Relaxed point defects in SiO2 (C2/c)

Each is one defect in a periodic cell, named by the atoms that it adds and removes. Nearby atoms may have rearranged, and its site needn't be the most stable one. Unless it was free, the lattice is the bulk crystal's, which may come from another functional.

One interstitial Be atom (BeO48Si24), loosely relaxed in r2SCAN:
73
Lattice="0 -9.7343 0 5.4785 -4.8672 -6.7682 8.3071 0 6.8049" pbc="T T T"
Si 6.85 -13.159 -5.601
O 5.39 -8.816 -5.2
Si 4.457 -5.074 -5.227
O 5.675 -12.321 -4.9
Be 4.216 -12.093 -4.852
O 7.727 -14.25 -4.73
Si 8.137 -6.039 -4.463
O 4.149 -5.943 -3.858
O 4.041 -10.704 -3.762
O 7.886 -11.287 -3.048
O 7.817 -6.416 -2.923
Si 4.075 -6.189 -2.291
O 9.503 -13.165 -2.175
O 9.401 -8.419 -2.197
Si 4.027 -10.964 -2.11
O 4.489 -7.723 -1.995
O 4.426 -2.779 -1.995
O 11.3 -10.158 -1.89
Si 8.239 -12.235 -1.799
O 2.556 -5.98 -1.819
Si 8.25 -7.403 -1.727
O 2.541 -10.68 -1.618
O 6.97 -3.434 -1.454
O 5.066 -5.242 -1.415
O 5.091 -10.089 -1.276
O 6.999 -8.308 -1.297
O 11.823 -7.719 -1.297
O 11.919 -12.599 -1.198
Si 12.18 -6.16 -1.07
Si 5.426 -3.707 -1.101
Si 12.302 -11.049 -1
Si 5.446 -8.53 -0.976
O 8.622 -11.341 -0.505
O 8.827 -6.542 -0.487
O 1.542 -3.942 -0.498
O 1.274 -8.697 -0.41
O 11.764 -5.794 0.439
O 5.146 -3.373 0.448
O 12.126 -10.787 0.638
O 5.2 -8.098 0.555
Si 8.323 -10.977 1.036
Si 8.5 -6.053 1.012
O 2.477 -7.053 1.077
Si 1.434 -3.648 1.073
O 6.904 -6.157 1.229
O 9.064 -4.551 1.187
O 8.665 -9.417 1.292
O 1.768 -2.102 1.319
O 6.768 -11.224 1.363
Si 5.694 -7.1 1.733
Si 5.499 -2.426 1.706
Si 12.347 -9.616 1.792
O 11.104 -8.656 1.918
O 2.453 -4.533 1.941
O 9.311 -11.829 2.011
O 11.493 -3.565 1.971
O 4.236 -1.473 2.038
O 9.173 -6.98 2.155
O 4.555 -6.079 2.23
Si 2.938 -6.048 2.233
Si 9.863 -3.605 2.231
Si 9.54 -8.531 2.327
O 5.93 -3.389 2.935
O 6.138 -8.039 2.983
O 9.515 -4.083 3.73
O 9.315 -9.011 3.834
Si 5.603 -8.546 4.422
Si 5.503 -3.767 4.442
O 5.891 -0.386 4.614
Si 9.642 -4.958 5.079
Si 9.495 -9.791 5.239
O 8.323 -5.845 5.35
O 8.283 -1.097 5.428

One interstitial Be atom (BeO48Si24, charge +1, atomic moments summing to 0.5 μB), loosely relaxed in r2SCAN:
73
Lattice="0 -9.7343 0 5.4785 -4.8672 -6.7682 8.3071 0 6.8049" pbc="T T T"
O 5.394 -8.778 -5.274
Si 4.331 -4.879 -5.246
O 5.392 -13.051 -5.103
Be 4.152 -12.093 -4.983
Si 4.095 -9.637 -5.029
O 7.796 -14.216 -4.696
O 7.911 -9.307 -4.713
Si 8.17 -6.035 -4.431
O 4.259 -10.821 -3.852
O 4.336 -5.636 -3.813
O 7.835 -11.282 -2.972
O 7.806 -6.419 -2.909
Si 4.157 -6.119 -2.302
O 9.517 -13.15 -2.152
Si 4.072 -11.027 -2.182
O 9.415 -8.404 -2.164
O 4.571 -7.675 -2.149
O 4.493 -2.824 -1.99
O 2.529 -10.773 -1.876
O 11.333 -10.134 -1.877
O 2.612 -5.986 -1.874
Si 8.255 -12.239 -1.738
Si 8.244 -7.404 -1.705
Si 1.403 -4.952 -1.714
O 7.009 -3.457 -1.372
O 11.98 -12.596 -1.279
O 5.039 -10.068 -1.337
O 6.999 -8.329 -1.286
O 5.1 -5.265 -1.296
O 11.82 -7.697 -1.217
Si 12.352 -11.051 -1.051
Si 5.426 -8.514 -1.057
Si 12.175 -6.133 -1.029
Si 5.462 -3.721 -1.025
O 8.662 -11.329 -0.47
O 8.79 -6.524 -0.467
O 1.659 -3.964 -0.469
O 1.508 -8.827 -0.416
O 5.077 -8.066 0.454
O 11.692 -5.694 0.455
O 5.143 -3.347 0.503
O 12.212 -10.851 0.626
Si 8.445 -6.066 1.036
Si 8.325 -10.941 1.053
Si 1.469 -8.357 1.116
Si 1.465 -3.595 1.078
O 2.071 -6.866 1.203
O 8.934 -4.536 1.24
O 8.677 -9.384 1.29
O 6.852 -6.209 1.254
O 1.793 -2.041 1.303
O 6.774 -11.188 1.375
Si 5.607 -7.141 1.68
Si 5.524 -2.398 1.751
O 11.396 -3.574 1.885
O 9.297 -11.796 2.05
O 11.12 -8.759 2.025
O 9.213 -6.968 2.148
O 4.263 -1.446 2.089
O 4.427 -6.159 2.17
Si 9.767 -3.593 2.245
Si 2.84 -5.976 2.32
Si 9.538 -8.526 2.353
O 6.048 -8.105 2.907
O 5.961 -3.351 2.986
O 9.552 -4.05 3.765
O 9.229 -8.978 3.86
Si 5.605 -8.56 4.389
Si 5.521 -3.732 4.488
O 5.914 -0.391 4.614
Si 9.527 -9.854 5.182
O 8.381 -5.829 5.357
O 8.289 -1.091 5.501

One interstitial Be atom (BeO96Si48, charge +2), relaxed in r2SCAN:
145
Lattice="5.4785 -9.7343 -6.7682 -5.4785 -9.7343 6.7682 -13.7856 0 -0.0367" pbc="T T T"
Si 0.019 -10.919 -5.772
Si -6.806 -8.504 -5.738
O -1.552 -11.116 -5.54
O 0.426 -9.38 -5.533
O -8.4 -8.763 -5.455
Be -9.665 -12.078 -5.111
Si -2.778 -12.061 -5.095
Si -9.667 -9.631 -5.113
O 0.879 -11.791 -4.682
O -4.005 -11.116 -4.651
O -5.984 -9.378 -4.656
O 2.844 -8.774 -4.732
O 0.9 -6.958 -4.68
Si 1.251 -8.506 -4.453
Si -5.575 -10.917 -4.415
O -9.388 -10.86 -3.986
O -2.299 -12.989 -3.864
O -2.316 -8.101 -3.856
O -9.225 -5.654 -3.881
O 1.13 -13.813 -2.964
O -6.004 -11.375 -2.934
O 0.94 -8.952 -2.943
O -5.974 -6.497 -2.944
Si -2.706 -13.417 -2.36
Si -2.708 -8.567 -2.363
Si -9.573 -6.086 -2.369
Si -2.699 -3.716 -2.394
Si -9.587 -15.891 -2.314
Si -9.629 -11.05 -2.308
O -4.297 -13.247 -2.17
O -4.295 -8.403 -2.15
O -9.174 -7.64 -2.163
O -2.279 -5.252 -2.156
O -11.165 -15.762 -2.059
O -2.305 -14.962 -2.132
O -9.189 -12.578 -2.119
O -11.196 -10.829 -2.135
O -2.276 -10.102 -2.135
O -11.152 -5.901 -2.098
O -4.271 -3.526 -2.134
Si -12.374 -14.755 -1.706
Si -5.518 -12.312 -1.701
Si 1.345 -9.876 -1.68
Si -5.511 -7.441 -1.719
Si 1.342 -5.02 -1.71
Si -5.511 -2.581 -1.718
O -8.737 -10.063 -1.43
O -1.859 -17.373 -1.253
O 0.119 -15.634 -1.321
O -8.746 -14.986 -1.272
O -6.759 -13.257 -1.288
O -1.887 -12.532 -1.276
O 0.12 -10.829 -1.279
O -6.752 -8.377 -1.297
O -1.91 -7.678 -1.254
O 0.136 -6.021 -1.335
O -8.728 -5.228 -1.287
O -6.735 -3.515 -1.251
O -1.843 -2.846 -1.3
Si -8.337 -8.52 -1.089
Si -1.446 -6.153 -1.104
Si -8.326 -3.684 -1.061
Si -1.461 -15.818 -1.048
Si -8.331 -13.45 -1.028
Si -1.471 -10.991 -1.042
O -11.976 -18.693 -0.477
O -5.059 -16.227 -0.484
O -11.942 -13.796 -0.49
O -5.056 -11.376 -0.473
O -11.958 -8.936 -0.501
O -5.046 -6.509 -0.481
O -12.156 -4.066 -0.462
O -5.027 -1.646 -0.483
O -8.711 -17.838 0.436
O -8.697 -8.117 0.431
O -1.746 -5.628 0.418
O -8.735 -3.256 0.443
O -1.808 -15.386 0.463
O -8.724 -12.962 0.45
O -1.828 -10.541 0.461
O -1.631 -1.128 0.566
Si -5.424 -15.79 1.023
Si -12.321 -13.35 1.017
Si -5.431 -10.922 1.029
Si -12.33 -8.502 1.01
Si -5.409 -6.083 1.028
Si -12.328 -3.586 1.042
O -13.91 -13.497 1.235
O -11.878 -11.815 1.229
O -7.026 -11.068 1.237
O -13.918 -8.651 1.226
O -11.915 -6.956 1.229
O -4.902 -4.546 1.244
O -11.929 -16.691 1.251
O -7.009 -15.961 1.263
O -4.999 -14.255 1.253
O -5 -9.385 1.26
O -6.998 -6.226 1.279
O -11.919 -2.055 1.269
O -14.009 -3.569 1.382
Si -8.254 -16.9 1.673
Si -15.148 -14.435 1.658
Si -8.254 -12.011 1.673
Si -15.142 -9.608 1.656
Si -8.249 -7.174 1.677
Si -15.151 -4.779 1.654
O -2.498 -3.559 1.967
O -9.5 -15.962 2.082
O -11.509 -14.255 2.09
O -2.602 -13.5 2.121
O -4.636 -11.817 2.122
O -9.483 -11.071 2.111
O -11.504 -9.384 2.089
O -2.583 -8.657 2.125
O -4.575 -6.955 2.108
O -9.5 -6.224 2.077
O -11.597 -4.548 2.097
Si -11.085 -15.791 2.319
Si -4.192 -13.353 2.332
Si -11.077 -10.923 2.321
Si -4.171 -8.502 2.336
Si -11.089 -6.084 2.315
Si -4.179 -3.586 2.305
O -7.782 -12.959 2.898
O -14.667 -10.542 2.886
O -7.803 -8.12 2.921
O -14.783 -5.632 2.928
O -4.576 -13.805 3.835
O -11.451 -11.377 3.823
O -4.548 -8.93 3.848
O -11.464 -6.51 3.821
Si -15.033 -10.991 4.388
Si -8.171 -8.52 4.44
O -14.622 -12.533 4.623
O -16.624 -10.824 4.619
O -9.756 -8.375 4.641
O -14.598 -7.681 4.603
O -7.775 -10.062 4.787
Si -17.853 -9.877 5.022
Si -10.997 -7.44 5.061
O -5.311 -10.836 5.468
O -14.228 -10.105 5.483
O -12.212 -8.403 5.495
Si -6.877 -11.054 5.656
Si -13.798 -8.569 5.71
